Relaxed point defects in Sc7Ta2N7 (R3m)

Each is one defect in a periodic cell, named by the atoms that it adds and removes. Nearby atoms may have rearranged, and its site needn't be the most stable one. Unless it was free, the lattice is the bulk crystal's, which may come from another functional.

O in place of one N atom (N48OSc49Ta14, net moment 4.3 μB), relaxed in r2SCAN:
112
Lattice="-7.8662 -2.7249 0 6.293 -5.4499 0 14.1592 -9.9915 23.0929" pbc="T T T"
Sc -1.475 -8.119 0.1
Sc -3.048 -5.393 0.101
Sc 0.098 -5.393 0.101
Sc 3.245 -5.393 0.1
Sc -4.622 -2.668 0.1
Sc -1.475 -2.668 0.1
Sc 1.671 -2.668 0.101
N 0.079 -7.221 1.318
N 3.226 -7.221 1.316
N -4.64 -4.496 1.317
N -1.493 -4.496 1.318
N 1.653 -4.495 1.317
N 4.799 -4.495 1.318
N 0.08 -1.771 1.317
Sc 0.063 -9.046 2.679
Sc -1.51 -6.322 2.678
Sc 1.636 -6.322 2.681
Sc 4.782 -6.322 2.681
Sc -3.084 -3.596 2.681
Sc 0.062 -3.596 2.679
Sc 3.209 -3.598 2.679
N 1.624 -8.147 3.947
N 4.771 -8.145 3.947
N -3.097 -5.42 3.95
N 0.051 -5.42 3.95
N 3.196 -5.42 3.947
N 6.343 -5.421 3.95
N 1.623 -2.696 3.951
Sc 1.608 -9.973 5.26
Sc 0.032 -7.245 5.262
Sc 3.181 -7.247 5.265
Sc 6.329 -7.245 5.26
Sc -1.539 -4.525 5.261
Sc 1.606 -4.521 5.259
Sc 4.757 -4.52 5.261
N 3.166 -9.064 6.576
N 6.307 -9.065 6.57
N 4.734 -6.351 6.575
N -1.553 -6.346 6.563
N 1.6 -6.35 6.576
N 7.895 -6.344 6.57
N 3.165 -3.63 6.57
Sc 1.554 -8.187 7.837
Sc 4.754 -8.187 7.834
Sc 3.152 -5.414 7.834
Sc 3.156 -10.89 7.859
Sc 7.872 -8.172 7.859
Sc 0.009 -5.454 7.859
Sc 6.291 -5.446 7.859
N 1.568 -9.982 9.171
N 4.699 -9.985 9.172
N 7.867 -10.009 9.171
N 0.006 -7.269 9.171
O 3.137 -7.272 9.172
N 6.268 -7.275 9.171
N 4.705 -4.562 9.172
Sc 4.695 -11.822 10.46
Sc 3.122 -9.131 10.487
Sc 6.265 -9.09 10.46
Sc 9.41 -9.104 10.461
Sc 1.519 -6.357 10.487
Sc 4.721 -6.357 10.484
Sc 7.849 -6.373 10.46
N 3.109 -10.913 11.767
N 6.26 -10.93 11.768
N 9.4 -10.931 11.762
N 1.539 -8.194 11.763
N 4.672 -8.194 11.762
N 7.826 -8.198 11.776
N 6.243 -5.476 11.768
Sc 6.239 -12.748 13.071
Sc 9.387 -12.747 13.065
Sc 4.669 -10.022 13.071
Sc 7.814 -10.018 13.07
Sc 10.96 -10.021 13.071
Sc 6.243 -7.299 13.069
Sc 9.384 -7.298 13.069
N 7.794 -11.85 14.381
N 4.648 -11.849 14.377
N 10.941 -11.848 14.38
N 14.088 -11.848 14.378
N 3.076 -9.125 14.381
N 6.221 -9.125 14.378
N 9.369 -9.125 14.378
Sc 7.786 -13.671 15.658
Sc 10.932 -13.671 15.658
Sc 6.213 -10.947 15.66
Sc 9.359 -10.947 15.658
Sc 12.505 -10.947 15.66
Sc 7.786 -8.221 15.661
Sc 10.932 -8.221 15.659
N 6.192 -12.775 17
N 9.338 -12.775 17
N 12.485 -12.775 17
N 15.631 -12.775 17
N 4.618 -10.05 17
N 7.765 -10.05 17
N 10.911 -10.05 17
Ta 9.284 -14.623 18.234
Ta 12.431 -14.622 18.233
Ta 7.712 -11.898 18.234
Ta 10.858 -11.898 18.234
Ta 14.005 -11.897 18.234
Ta 9.285 -9.173 18.233
Ta 12.431 -9.173 18.234
Ta 12.807 -16.223 20.581
Ta 8.086 -13.499 20.581
Ta 11.234 -13.499 20.581
Ta 14.381 -13.5 20.581
Ta 17.527 -13.498 20.582
Ta 9.659 -10.772 20.581
Ta 12.806 -10.773 20.581
